Relaxed structures from a DFT study of these cases:
- MoF6 adsorbed on a full inhibitor layer of butanethiol (bound by BuSH → C4H9S* + ½ H2; 5.6 per nm²) on bare TiN(100)
- the reaction [C4H9S]* + MoF6 → F* + [C4H9S]MoF5* at a full inhibitor layer of butanethiol (bound by BuSH → C4H9S* + ½ H2; 5.6 per nm²) on bare TiN(100)
- MoF6 adsorbed on a full inhibitor layer of butanethiol (bound by BuSH → C4H9S* + ½ H2; 5.6 per nm²), less one molecule per cell, on bare TiN(100)
- the reaction [C4H9S]* + MoF6 → F* + [C4H9S]MoF5 at a full inhibitor layer of butanethiol (bound by BuSH → C4H9S* + ½ H2; 5.6 per nm²), less one molecule per cell, on bare TiN(100)
- the reaction MoF6 → MoF6* (between the inhibitors) at a full inhibitor layer of butanethiol (bound by BuSH → C4H9S* + ½ H2; 5.6 per nm²), less one molecule per cell, on bare TiN(100)

They can include metastable forms and reference structures, such as a clean host or a free molecule. Learned potentials proposed many of the starting structures, and made any amorphous part.

A slab (C40F6H90MoN80S10Ti80), relaxed in r2SCAN+rVV10 with the first 80 atoms held:
307
Lattice="13.3585 0 0 0 13.3585 0 0 0 30" pbc="T T F"
N 0 0 6
N 6.679 0 6
Ti 4.676 0.668 6
Ti 11.355 0.668 6
N 2.672 1.336 6
N 9.351 1.336 6
Ti 0.668 2.004 6
Ti 7.347 2.004 6
N 5.343 2.672 6
N 12.023 2.672 6
Ti 3.34 3.34 6
Ti 10.019 3.34 6
N 1.336 4.008 6
N 8.015 4.008 6
Ti 6.011 4.676 6
Ti 12.691 4.676 6
N 4.008 5.343 6
N 10.687 5.343 6
Ti 2.004 6.011 6
Ti 8.683 6.011 6
N 0 6.679 6
N 6.679 6.679 6
Ti 4.676 7.347 6
Ti 11.355 7.347 6
N 2.672 8.015 6
N 9.351 8.015 6
Ti 0.668 8.683 6
Ti 7.347 8.683 6
N 5.343 9.351 6
N 12.023 9.351 6
Ti 3.34 10.019 6
Ti 10.019 10.019 6
N 1.336 10.687 6
N 8.015 10.687 6
Ti 6.011 11.355 6
Ti 12.691 11.355 6
N 4.008 12.023 6
N 10.687 12.023 6
Ti 2.004 12.691 6
Ti 8.683 12.691 6
Ti 0 0 8.112
Ti 6.679 0 8.112
N 4.676 0.668 8.112
N 11.355 0.668 8.112
Ti 2.672 1.336 8.112
Ti 9.351 1.336 8.112
N 0.668 2.004 8.112
N 7.347 2.004 8.112
Ti 5.343 2.672 8.112
Ti 12.023 2.672 8.112
N 3.34 3.34 8.112
N 10.019 3.34 8.112
Ti 1.336 4.008 8.112
Ti 8.015 4.008 8.112
N 6.011 4.676 8.112
N 12.691 4.676 8.112
Ti 4.008 5.343 8.112
Ti 10.687 5.343 8.112
N 2.004 6.011 8.112
N 8.683 6.011 8.112
Ti 0 6.679 8.112
Ti 6.679 6.679 8.112
N 4.676 7.347 8.112
N 11.355 7.347 8.112
Ti 2.672 8.015 8.112
Ti 9.351 8.015 8.112
N 0.668 8.683 8.112
N 7.347 8.683 8.112
Ti 5.343 9.351 8.112
Ti 12.023 9.351 8.112
N 3.34 10.019 8.112
N 10.019 10.019 8.112
Ti 1.336 10.687 8.112
Ti 8.015 10.687 8.112
N 6.011 11.355 8.112
N 12.691 11.355 8.112
Ti 4.008 12.023 8.112
Ti 10.687 12.023 8.112
N 2.004 12.691 8.112
N 8.683 12.691 8.112
Ti 4.668 0.645 10.228
Ti 11.378 0.666 10.228
Ti 7.359 1.993 10.226
Ti 3.325 3.344 10.226
Ti 10.026 3.333 10.247
Ti 6 4.68 10.226
Ti 12.678 4.665 10.217
Ti 1.991 5.994 10.223
Ti 8.691 6.008 10.212
Ti 4.679 7.337 10.207
Ti 11.347 7.354 10.217
Ti 0.64 8.701 10.222
Ti 7.32 8.665 10.239
N 12.022 9.348 10.245
Ti 3.325 10.028 10.24
Ti 10.054 10.027 10.224
Ti 12.689 11.348 10.232
Ti 6.029 11.375 10.224
Ti 2.014 12.702 10.226
Ti 8.678 12.687 10.231
N 6.685 0.003 10.251
N 2.678 1.34 10.265
N 9.364 1.33 10.285
Ti 0.685 1.999 10.263
N 5.342 2.663 10.26
N 12.029 2.668 10.256
N 1.328 4.001 10.261
N 8.012 4.005 10.263
N 3.997 5.342 10.254
N 10.683 5.342 10.251
N 6.677 6.666 10.277
N 13.351 6.681 10.261
N 2.661 8.014 10.259
N 9.338 8.028 10.26
N 5.332 9.36 10.261
N 1.33 10.693 10.28
N 8.022 10.672 10.268
N 4.014 12.01 10.282
N 10.689 12.029 10.257
N 0.013 13.355 10.29
N 11.414 0.693 12.249
N 12.674 4.663 12.237
N 8.709 6.056 12.221
N 4.686 7.374 12.241
N 2.066 12.706 12.24
N 4.705 0.645 12.272
N 7.379 2.028 12.296
Ti 5.327 2.672 12.272
N 3.342 3.379 12.3
N 5.937 4.637 12.263
N 1.977 6.013 12.282
Ti 13.337 6.664 12.339
N 11.323 7.36 12.265
Ti 2.656 7.995 12.275
N 7.242 8.626 12.268
N 0.69 8.685 12.31
N 3.251 9.99 12.286
N 10.08 10.051 12.254
N 12.643 11.339 12.263
N 6.08 11.386 12.259
N 8.658 12.651 12.275
Ti 9.356 1.279 12.358
N 0.699 1.98 12.408
Ti 12.014 2.691 12.364
N 9.999 3.336 12.365
Ti 1.364 4.004 12.372
Ti 8.039 3.995 12.379
Ti 3.996 5.361 12.431
Ti 6.656 6.612 12.413
Ti 9.328 8.039 12.354
Ti 5.334 9.347 12.363
Ti 1.315 10.706 12.412
Ti 8.02 10.68 12.357
Ti 4.037 11.99 12.407
Ti 10.711 12.026 12.406
Ti 0.04 13.348 12.422
Ti 6.692 0.017 12.491
Ti 2.698 1.328 12.513
Ti 10.673 5.371 12.472
Ti 12.025 9.324 12.537
F 10.651 5.593 14.25
F 13.175 6.161 14.28
F 1.337 4.149 14.385
S 8.828 9.371 14.426
S 7.748 5.208 14.488
S 4.953 10.673 14.48
S 4.175 6.435 14.632
S 1.028 12.168 14.564
S 10.577 13.163 14.565
S 6.976 0.819 14.728
S 3.549 1.42 14.725
S 12.606 8.948 14.754
S 12.015 3.055 14.931
H 6.687 8.433 15.089
H 2.763 9.896 15.163
H 5.869 3.99 15.434
H 8.674 12.052 15.516
H 9.868 2.224 15.601
C 7.66 8.584 15.571
C 3.748 9.964 15.641
H 1.43 2.008 15.748
Mo 13.268 4.844 15.743
H 12.357 11.492 15.69
H 10.02 3.993 15.782
C 6.864 4.289 15.778
H 8.075 7.597 15.79
H 10.897 7.66 15.793
H 7.432 3.367 15.935
H 2.687 5.069 15.914
H 4.083 8.947 15.854
C 9.692 12.241 15.858
H 5.227 13.06 15.895
C 10.506 3.032 15.964
H 10.182 11.271 15.952
C 0.033 11.622 16.001
C 2.349 1.529 16.085
C 3.635 5.548 16.129
C 11.413 8.579 16.082
H 10.671 9.377 16.11
H 0.425 10.634 16.249
C 6.26 13.295 16.151
H 2.11 0.484 16.272
H 4.357 4.759 16.333
H 6.789 12.353 16.302
F 0.866 6.335 16.529
F 11.796 5.592 16.612
H 7.071 10.371 16.6
H 3.227 11.768 16.691
C 7.535 9.409 16.841
H 6.211 6.015 16.867
C 3.684 10.797 16.915
H 13.034 0.149 16.986
F 0.689 3.818 17.047
C 6.83 5.132 17.044
H 2.829 7.314 17.01
H 9.201 0.578 17.069
H 5.845 1.776 17.151
H 7.842 5.509 17.233
H 8.537 9.625 17.222
C 0.133 12.536 17.209
C 9.717 12.98 17.182
H 2.888 3.258 17.256
C 3.506 6.51 17.301
H 4.704 11.006 17.256
C 6.312 0.816 17.388
C 2.89 2.174 17.355
C 10.872 2.864 17.433
H 12.862 7.653 17.373
C 12.091 8.421 17.431
H 1.181 12.73 17.438
H 10.752 13.217 17.44
H 3.928 1.875 17.508
H 4.479 6.962 17.513
H 5.717 8.522 17.547
H 7.349 1.043 17.648
H 11.243 1.852 17.614
H 11.684 3.541 17.697
H 12.586 9.355 17.706
H 1.916 9.834 17.695
C 6.73 8.701 17.92
C 2.93 10.084 18.031
H 8.054 11.929 18.045
H 5.326 4.011 18.108
H 9.306 4.163 18.093
H 7.171 7.718 18.106
H 8.88 2.465 18.151
H 10.523 7.164 18.187
H 3.42 9.127 18.224
H 11.839 11.578 18.231
H 1.001 1.7 18.27
C 9.693 3.17 18.347
C 6.346 4.375 18.274
H 2.033 5.341 18.31
C 9.085 12.173 18.31
H 4.58 13.3 18.315
H 6.962 3.483 18.411
H 9.604 11.211 18.398
C 11.077 8.053 18.51
C 12.859 11.911 18.452
C 5.613 0.183 18.587
C 2.053 1.744 18.563
C 2.965 5.847 18.562
H 10.339 8.858 18.619
H 0.059 11.007 18.713
H 2.338 0.719 18.827
H 6.092 12.585 18.826
H 3.659 5.076 18.908
H 6.213 10.461 19.081
C 6.67 9.479 19.226
H 2.393 11.853 19.174
C 2.879 10.886 19.323
H 12.325 0.425 19.42
H 5.773 6.115 19.443
H 1.945 7.57 19.382
C 6.397 5.224 19.537
H 8.64 0.514 19.579
H 5.161 2.044 19.593
H 1.726 3.612 19.603
H 7.672 9.638 19.634
C 12.855 12.854 19.648
H 7.42 5.555 19.739
C 2.704 6.843 19.683
H 3.886 11.08 19.701
C 9.113 12.891 19.65
C 5.626 1.082 19.815
C 2.175 2.637 19.789
C 10.076 3.135 19.819
H 12.463 6.96 19.757
C 11.752 7.784 19.848
H 3.609 7.397 19.95
H 0.513 13.125 19.937
H 10.823 3.902 20.04
H 6.082 8.949 19.979
H 10.138 13.046 19.991
H 10.502 2.168 20.095
H 3.216 2.8 20.076
H 2.327 10.353 20.1
H 6.646 1.282 20.151
H 12.306 8.662 20.189
H 6.049 4.664 20.409
H 8.585 12.322 20.418
H 9.211 3.313 20.462
H 12.375 12.394 20.514
H 5.082 0.631 20.647
H 1.663 2.191 20.645
H 2.347 6.34 20.584
H 11.029 7.523 20.623

A slab (C40F6H90MoN80S10Ti80, net moment 2 μB), relaxed in r2SCAN+rVV10 with the first 80 atoms held:
307
Lattice="13.3585 0 0 0 13.3585 0 0 0 30" pbc="T T F"
N 0 0 6
N 6.679 0 6
Ti 4.676 0.668 6
Ti 11.355 0.668 6
N 2.672 1.336 6
N 9.351 1.336 6
Ti 0.668 2.004 6
Ti 7.347 2.004 6
N 5.343 2.672 6
N 12.023 2.672 6
Ti 3.34 3.34 6
Ti 10.019 3.34 6
N 1.336 4.008 6
N 8.015 4.008 6
Ti 6.011 4.676 6
Ti 12.691 4.676 6
N 4.008 5.343 6
N 10.687 5.343 6
Ti 2.004 6.011 6
Ti 8.683 6.011 6
N 0 6.679 6
N 6.679 6.679 6
Ti 4.676 7.347 6
Ti 11.355 7.347 6
N 2.672 8.015 6
N 9.351 8.015 6
Ti 0.668 8.683 6
Ti 7.347 8.683 6
N 5.343 9.351 6
N 12.023 9.351 6
Ti 3.34 10.019 6
Ti 10.019 10.019 6
N 1.336 10.687 6
N 8.015 10.687 6
Ti 6.011 11.355 6
Ti 12.691 11.355 6
N 4.008 12.023 6
N 10.687 12.023 6
Ti 2.004 12.691 6
Ti 8.683 12.691 6
Ti 0 0 8.112
Ti 6.679 0 8.112
N 4.676 0.668 8.112
N 11.355 0.668 8.112
Ti 2.672 1.336 8.112
Ti 9.351 1.336 8.112
N 0.668 2.004 8.112
N 7.347 2.004 8.112
Ti 5.343 2.672 8.112
Ti 12.023 2.672 8.112
N 3.34 3.34 8.112
N 10.019 3.34 8.112
Ti 1.336 4.008 8.112
Ti 8.015 4.008 8.112
N 6.011 4.676 8.112
N 12.691 4.676 8.112
Ti 4.008 5.343 8.112
Ti 10.687 5.343 8.112
N 2.004 6.011 8.112
N 8.683 6.011 8.112
Ti 0 6.679 8.112
Ti 6.679 6.679 8.112
N 4.676 7.347 8.112
N 11.355 7.347 8.112
Ti 2.672 8.015 8.112
Ti 9.351 8.015 8.112
N 0.668 8.683 8.112
N 7.347 8.683 8.112
Ti 5.343 9.351 8.112
Ti 12.023 9.351 8.112
N 3.34 10.019 8.112
N 10.019 10.019 8.112
Ti 1.336 10.687 8.112
Ti 8.015 10.687 8.112
N 6.011 11.355 8.112
N 12.691 11.355 8.112
Ti 4.008 12.023 8.112
Ti 10.687 12.023 8.112
N 2.004 12.691 8.112
N 8.683 12.691 8.112
Ti 4.663 0.652 10.23
Ti 11.38 0.669 10.232
Ti 7.358 1.997 10.227
Ti 3.318 3.339 10.224
Ti 6.002 4.676 10.229
Ti 12.68 4.654 10.219
Ti 1.996 5.998 10.208
Ti 8.699 6.009 10.219
N 13.352 6.681 10.238
Ti 4.679 7.344 10.205
Ti 11.347 7.367 10.218
Ti 0.645 8.703 10.22
Ti 7.325 8.669 10.236
N 12.023 9.35 10.242
Ti 3.321 10.022 10.24
Ti 10.05 10.026 10.222
Ti 12.685 11.342 10.237
Ti 6.024 11.377 10.219
Ti 2.011 12.706 10.231
Ti 8.677 12.687 10.23
N 6.681 0.007 10.252
N 2.674 1.34 10.263
N 9.362 1.329 10.285
Ti 0.679 1.996 10.254
N 5.341 2.665 10.265
N 12.027 2.665 10.262
Ti 10.027 3.331 10.254
N 1.327 3.999 10.265
N 8.016 4.008 10.269
N 4 5.342 10.255
N 10.69 5.343 10.266
N 6.682 6.664 10.271
N 2.662 8.013 10.266
N 9.34 8.027 10.261
N 5.331 9.363 10.258
N 1.329 10.695 10.282
N 8.018 10.675 10.264
N 4.01 12.011 10.28
N 10.687 12.029 10.255
N 0.01 13.352 10.294
N 12.683 4.664 12.236
N 1.973 6.004 12.238
N 8.738 6.057 12.239
N 4.704 7.377 12.22
N 10.064 10.048 12.249
N 2.063 12.71 12.243
N 4.69 0.648 12.28
N 11.406 0.681 12.258
N 7.378 2.034 12.284
Ti 5.334 2.674 12.28
N 3.331 3.389 12.297
N 5.935 4.642 12.279
Ti 0.006 6.689 12.306
N 11.328 7.366 12.278
Ti 2.672 7.989 12.315
N 7.24 8.627 12.255
N 0.684 8.684 12.328
N 3.251 9.984 12.287
N 12.64 11.333 12.263
N 6.073 11.389 12.253
N 8.645 12.651 12.271
Ti 9.348 1.28 12.355
N 0.693 1.98 12.393
Ti 11.993 2.672 12.423
N 10.004 3.337 12.38
Ti 1.335 4.01 12.409
Ti 8.048 4.008 12.385
Ti 3.99 5.36 12.403
Ti 10.704 5.368 12.425
Ti 6.669 6.624 12.383
Ti 9.325 8.044 12.356
Ti 5.327 9.353 12.361
Ti 1.314 10.697 12.401
Ti 8.006 10.682 12.353
Ti 4.03 11.995 12.398
Ti 10.699 12.015 12.415
Ti 0.036 13.34 12.437
Ti 6.687 0.017 12.485
Ti 2.699 1.337 12.54
Ti 12.008 9.324 12.591
F 0.002 6.446 14.21
F 1.136 4.201 14.331
F 11.073 5.461 14.304
S 8.75 9.379 14.415
S 7.73 5.277 14.486
S 4.93 10.711 14.472
S 3.978 6.589 14.555
S 1.019 12.189 14.571
S 10.532 13.067 14.577
S 6.946 0.88 14.705
S 3.49 1.497 14.748
S 12.315 9.105 14.831
S 12.008 2.732 14.926
H 6.6 8.428 15.056
H 2.748 9.926 15.179
H 5.731 4.179 15.315
H 9.768 2.053 15.501
H 8.621 11.931 15.491
H 1.337 2.197 15.632
H 9.971 3.817 15.588
Mo 12.862 5.018 15.574
C 7.561 8.608 15.552
C 6.716 4.421 15.729
C 3.729 10.031 15.656
H 12.348 11.573 15.719
C 10.423 2.857 15.843
H 2.337 5.319 15.774
H 7.989 7.634 15.803
H 5.211 13.076 15.85
H 7.223 3.475 15.935
H 10.978 7.399 15.851
H 4.08 9.028 15.906
C 9.626 12.146 15.858
C 2.219 1.704 16.036
C 3.296 5.759 16.024
H 10.136 11.187 15.984
C 0.024 11.69 16.029
C 6.221 0.012 16.132
C 11.217 8.429 16.121
H 10.295 9.009 16.071
H 1.943 0.674 16.254
H 3.983 4.944 16.262
H 0.398 10.7 16.297
H 6.793 12.463 16.331
F 0.408 6.439 16.535
H 6.879 10.385 16.548
H 3.185 11.865 16.642
F 11.435 5.404 16.766
H 6.003 6.156 16.773
C 7.401 9.457 16.804
F 0.357 3.997 16.906
H 2.463 7.518 16.903
C 3.652 10.907 16.901
H 13.032 0.238 16.97
H 9.057 0.501 17.009
C 6.622 5.279 16.983
H 5.694 1.863 17.055
H 2.624 3.481 17.175
H 7.623 5.659 17.219
C 3.158 6.724 17.189
H 8.393 9.742 17.165
H 4.669 11.139 17.236
C 0.126 12.629 17.217
C 9.603 12.924 17.159
C 6.19 0.931 17.34
C 2.706 2.403 17.301
C 10.697 2.764 17.342
H 4.127 7.193 17.396
H 10.627 13.203 17.417
H 3.758 2.173 17.482
C 11.822 8.522 17.508
H 1.174 12.821 17.452
H 7.209 1.203 17.63
H 10.937 1.736 17.614
H 11.569 3.359 17.604
H 12.733 7.924 17.558
H 5.662 8.454 17.568
H 12.088 9.561 17.72
H 1.89 9.966 17.72
H 9.246 4.264 17.791
C 6.663 8.727 17.917
H 8.642 2.626 17.98
H 5.083 4.146 17.983
C 2.906 10.225 18.041
H 7.181 7.787 18.128
H 7.965 11.869 18.076
H 4.444 0.061 18.236
H 0.825 1.891 18.201
C 9.514 3.267 18.156
C 6.089 4.525 18.195
H 1.711 5.527 18.197
H 11.809 11.712 18.228
H 10.514 7.016 18.304
H 3.398 9.274 18.26
C 8.992 12.151 18.321
H 6.714 3.645 18.369
C 2.642 6.037 18.447
C 5.47 0.306 18.529
C 1.873 1.953 18.503
H 9.924 8.659 18.532
H 9.539 11.209 18.459
C 12.831 12.026 18.461
C 10.826 8.034 18.559
H 0.01 11.112 18.736
H 2.181 0.935 18.77
H 3.353 5.268 18.763
H 5.949 12.713 18.786
H 6.039 10.487 19.026
H 2.38 12.028 19.138
C 6.555 9.54 19.199
H 5.448 6.275 19.312
H 1.647 7.753 19.315
C 2.858 11.062 19.312
H 12.298 0.554 19.4
H 8.486 0.54 19.496
H 4.967 2.164 19.52
H 1.491 3.811 19.535
C 6.067 5.386 19.451
C 9.822 3.338 19.645
C 2.395 7.006 19.594
H 7.545 9.771 19.602
C 9.007 12.946 19.618
C 12.818 12.982 19.647
C 1.973 2.853 19.726
H 7.076 5.72 19.708
H 3.865 11.259 19.689
C 5.452 1.215 19.75
H 10.637 4.042 19.829
H 3.308 7.54 19.879
H 10.029 13.17 19.93
H 0.473 13.25 19.949
H 10.13 2.365 20.034
H 3.01 3.048 20.008
H 12.299 7.399 20.008
C 11.428 8.056 19.957
H 6 8.996 19.966
H 6.466 1.44 20.092
H 2.301 10.552 20.1
H 8.954 3.669 20.22
H 11.758 9.064 20.227
H 5.669 4.833 20.305
H 8.519 12.4 20.428
H 2.03 6.482 20.48
H 12.322 12.534 20.51
H 4.912 0.757 20.581
H 1.478 2.394 20.585
H 10.712 7.725 20.711

A slab (C40F6H90MoN80S10Ti80), relaxed in r2SCAN+rVV10 with the first 80 atoms held:
307
Lattice="13.3585 0 0 0 13.3585 0 0 0 30" pbc="T T F"
N 0 0 6
N 6.679 0 6
Ti 4.676 0.668 6
Ti 11.355 0.668 6
N 2.672 1.336 6
N 9.351 1.336 6
Ti 0.668 2.004 6
Ti 7.347 2.004 6
N 5.343 2.672 6
N 12.023 2.672 6
Ti 3.34 3.34 6
Ti 10.019 3.34 6
N 1.336 4.008 6
N 8.015 4.008 6
Ti 6.011 4.676 6
Ti 12.691 4.676 6
N 4.008 5.343 6
N 10.687 5.343 6
Ti 2.004 6.011 6
Ti 8.683 6.011 6
N 0 6.679 6
N 6.679 6.679 6
Ti 4.676 7.347 6
Ti 11.355 7.347 6
N 2.672 8.015 6
N 9.351 8.015 6
Ti 0.668 8.683 6
Ti 7.347 8.683 6
N 5.343 9.351 6
N 12.023 9.351 6
Ti 3.34 10.019 6
Ti 10.019 10.019 6
N 1.336 10.687 6
N 8.015 10.687 6
Ti 6.011 11.355 6
Ti 12.691 11.355 6
N 4.008 12.023 6
N 10.687 12.023 6
Ti 2.004 12.691 6
Ti 8.683 12.691 6
Ti 0 0 8.112
Ti 6.679 0 8.112
N 4.676 0.668 8.112
N 11.355 0.668 8.112
Ti 2.672 1.336 8.112
Ti 9.351 1.336 8.112
N 0.668 2.004 8.112
N 7.347 2.004 8.112
Ti 5.343 2.672 8.112
Ti 12.023 2.672 8.112
N 3.34 3.34 8.112
N 10.019 3.34 8.112
Ti 1.336 4.008 8.112
Ti 8.015 4.008 8.112
N 6.011 4.676 8.112
N 12.691 4.676 8.112
Ti 4.008 5.343 8.112
Ti 10.687 5.343 8.112
N 2.004 6.011 8.112
N 8.683 6.011 8.112
Ti 0 6.679 8.112
Ti 6.679 6.679 8.112
N 4.676 7.347 8.112
N 11.355 7.347 8.112
Ti 2.672 8.015 8.112
Ti 9.351 8.015 8.112
N 0.668 8.683 8.112
N 7.347 8.683 8.112
Ti 5.343 9.351 8.112
Ti 12.023 9.351 8.112
N 3.34 10.019 8.112
N 10.019 10.019 8.112
Ti 1.336 10.687 8.112
Ti 8.015 10.687 8.112
N 6.011 11.355 8.112
N 12.691 11.355 8.112
Ti 4.008 12.023 8.112
Ti 10.687 12.023 8.112
N 2.004 12.691 8.112
N 8.683 12.691 8.112
N 6.69 0.002 10.249
Ti 4.676 0.642 10.224
Ti 11.38 0.663 10.226
Ti 7.349 1.996 10.226
Ti 10.025 3.337 10.248
Ti 3.327 3.351 10.228
Ti 5.995 4.673 10.229
Ti 12.675 4.669 10.219
Ti 1.992 5.996 10.222
Ti 8.69 6.007 10.214
Ti 4.678 7.333 10.21
Ti 11.348 7.359 10.221
Ti 0.638 8.702 10.224
Ti 7.323 8.667 10.237
N 12.023 9.349 10.246
Ti 3.327 10.027 10.235
Ti 10.055 10.028 10.224
Ti 12.689 11.346 10.233
Ti 6.031 11.372 10.221
Ti 2.011 12.699 10.221
Ti 8.683 12.684 10.227
N 2.679 1.341 10.265
N 9.361 1.332 10.28
Ti 0.677 2 10.261
N 5.336 2.66 10.27
N 12.026 2.67 10.255
N 1.327 4.002 10.259
N 8.01 4.005 10.263
N 3.995 5.343 10.256
N 10.682 5.345 10.254
N 6.676 6.664 10.277
N 13.35 6.683 10.257
N 2.66 8.014 10.257
N 9.339 8.027 10.262
N 5.332 9.356 10.259
N 1.331 10.692 10.277
N 8.023 10.671 10.268
N 4.015 12.009 10.283
N 10.691 12.029 10.253
N 0.012 13.356 10.293
N 4.721 0.625 12.247
N 11.406 0.694 12.25
N 12.673 4.669 12.244
N 8.708 6.054 12.227
N 2.066 12.708 12.224
Ti 9.352 1.288 12.333
N 7.373 2.028 12.295
Ti 5.307 2.664 12.303
N 3.331 3.382 12.307
N 5.931 4.633 12.265
N 1.977 6.021 12.278
Ti 13.337 6.669 12.334
N 4.681 7.37 12.262
N 11.327 7.369 12.279
Ti 2.652 7.999 12.267
N 7.242 8.624 12.264
N 0.687 8.687 12.32
N 3.255 9.993 12.283
N 10.075 10.052 12.251
N 12.655 11.34 12.262
N 6.083 11.384 12.252
N 8.677 12.649 12.272
N 0.698 1.982 12.406
Ti 12.017 2.689 12.366
N 9.996 3.338 12.361
Ti 1.357 4.01 12.366
Ti 8.034 3.993 12.383
Ti 6.658 6.614 12.392
Ti 9.328 8.041 12.356
Ti 5.335 9.342 12.36
Ti 1.323 10.71 12.405
Ti 8.022 10.677 12.358
Ti 4.043 11.988 12.413
Ti 10.709 12.029 12.421
Ti 0.034 13.344 12.436
Ti 6.705 0.009 12.483
Ti 2.688 1.33 12.451
Ti 3.995 5.363 12.452
Ti 10.669 5.369 12.472
Ti 12.021 9.329 12.564
F 10.66 5.574 14.257
F 13.157 6.239 14.292
F 1.316 4.207 14.36
S 8.805 9.366 14.426
S 7.75 5.178 14.497
S 4.993 10.658 14.475
S 3.698 1.316 14.628
S 1.134 12.192 14.559
S 10.71 13.079 14.596
S 7.102 0.766 14.713
S 4.17 6.365 14.682
S 12.484 9.106 14.811
S 12.027 3.044 14.913
H 6.66 8.433 15.101
H 2.83 9.892 15.248
H 5.87 3.964 15.447
H 9.918 2.14 15.62
C 7.644 8.557 15.567
Mo 13.242 4.872 15.724
H 8.053 7.56 15.748
C 3.837 9.936 15.678
H 8.918 11.913 15.677
H 2.545 3.023 15.822
H 10.024 3.912 15.827
C 6.873 4.242 15.784
H 11.068 7.467 15.82
H 1.662 1.503 15.883
H 7.433 3.312 15.919
H 4.165 8.91 15.859
H 10.457 11.1 15.893
H 12.579 11.572 15.898
C 9.969 12.076 15.917
C 2.653 1.955 15.97
C 10.542 2.961 15.98
H 2.635 5.068 15.984
H 5.429 13.029 16.003
C 11.365 8.477 16.107
H 10.47 9.098 16.101
C 0.282 11.697 16.097
C 3.609 5.495 16.187
H 6.993 12.248 16.237
C 6.491 13.214 16.168
H 0.679 10.71 16.344
H 4.297 4.673 16.395
F 0.829 6.353 16.548
F 11.776 5.542 16.664
H 7.079 10.309 16.676
H 3.403 11.736 16.764
H 6.247 5.961 16.898
C 7.563 9.346 16.864
F 0.709 3.815 16.971
C 3.859 10.759 16.96
H 13.348 0.248 17.054
C 6.865 5.074 17.058
H 2.857 7.282 17.071
H 7.884 5.444 17.23
H 8.579 9.565 17.204
H 4.9 10.956 17.241
H 9.593 0.315 17.3
C 3.288 1.665 17.324
H 6.207 1.652 17.286
C 0.509 12.661 17.251
C 10.136 12.726 17.277
H 1.572 12.905 17.335
H 3.479 0.589 17.415
C 6.717 0.695 17.412
H 4.27 2.148 17.361
C 10.954 2.775 17.435
C 3.517 6.462 17.358
H 11.187 12.976 17.433
H 7.78 0.932 17.5
H 12.947 7.915 17.456
C 12.033 8.515 17.47
H 11.336 1.762 17.587
H 4.504 6.892 17.558
H 5.795 8.418 17.65
H 11.772 3.451 17.683
H 12.324 9.546 17.699
H 2.13 9.828 17.855
C 6.827 8.599 17.966
H 7.287 7.616 18.097
C 3.166 10.064 18.124
H 8.984 2.368 18.215
H 5.386 3.942 18.15
H 9.42 4.064 18.189
H 8.598 11.565 18.214
C 6.405 4.316 18.297
H 3.652 9.101 18.3
H 10.194 10.865 18.347
H 1.452 1.687 18.439
C 9.81 3.062 18.398
H 2.278 3.215 18.405
H 7.036 3.434 18.428
H 2.007 5.368 18.407
H 10.849 6.959 18.363
C 9.646 11.815 18.396
C 2.442 2.144 18.499
H 10.151 8.561 18.531
H 12.355 11.702 18.452
C 2.975 5.82 18.631
C 11.097 8.005 18.563
C 0.027 12.049 18.568
H 5.179 13.153 18.621
C 6.246 0.027 18.698
H 0.613 11.15 18.777
H 6.759 12.426 18.818
H 3.639 5.012 18.956
H 6.38 10.326 19.201
H 2.783 11.884 19.241
C 6.838 9.34 19.295
C 3.212 10.892 19.4
H 5.829 6.055 19.465
H 2.087 7.603 19.478
H 12.879 0.547 19.575
C 6.465 5.172 19.555
H 7.486 5.517 19.741
H 7.861 9.483 19.653
H 4.242 11.032 19.736
H 9.263 0.016 19.844
H 5.961 1.843 19.844
C 2.805 6.828 19.76
C 9.793 12.423 19.781
C 0.114 13.003 19.75
C 6.497 0.898 19.922
C 3.076 1.863 19.852
C 10.249 2.977 19.853
C 11.723 8.142 19.945
H 1.142 13.319 19.931
H 3.369 0.815 19.963
H 7.558 1.136 20.026
H 3.974 2.469 19.992
H 3.75 7.325 20.002
H 12.658 7.58 20.003
H 10.84 12.615 20.021
H 10.653 1.989 20.085
H 11.03 3.711 20.063
H 6.289 8.791 20.063
H 11.952 9.189 20.167
H 2.659 10.414 20.211
H 6.136 4.613 20.435
H 9.417 3.166 20.534
H 9.387 11.764 20.551
H 2.39 2.106 20.666
H 2.441 6.348 20.67
H 11.06 7.772 20.729
H 13.107 12.533 20.666
H 6.173 0.405 20.842
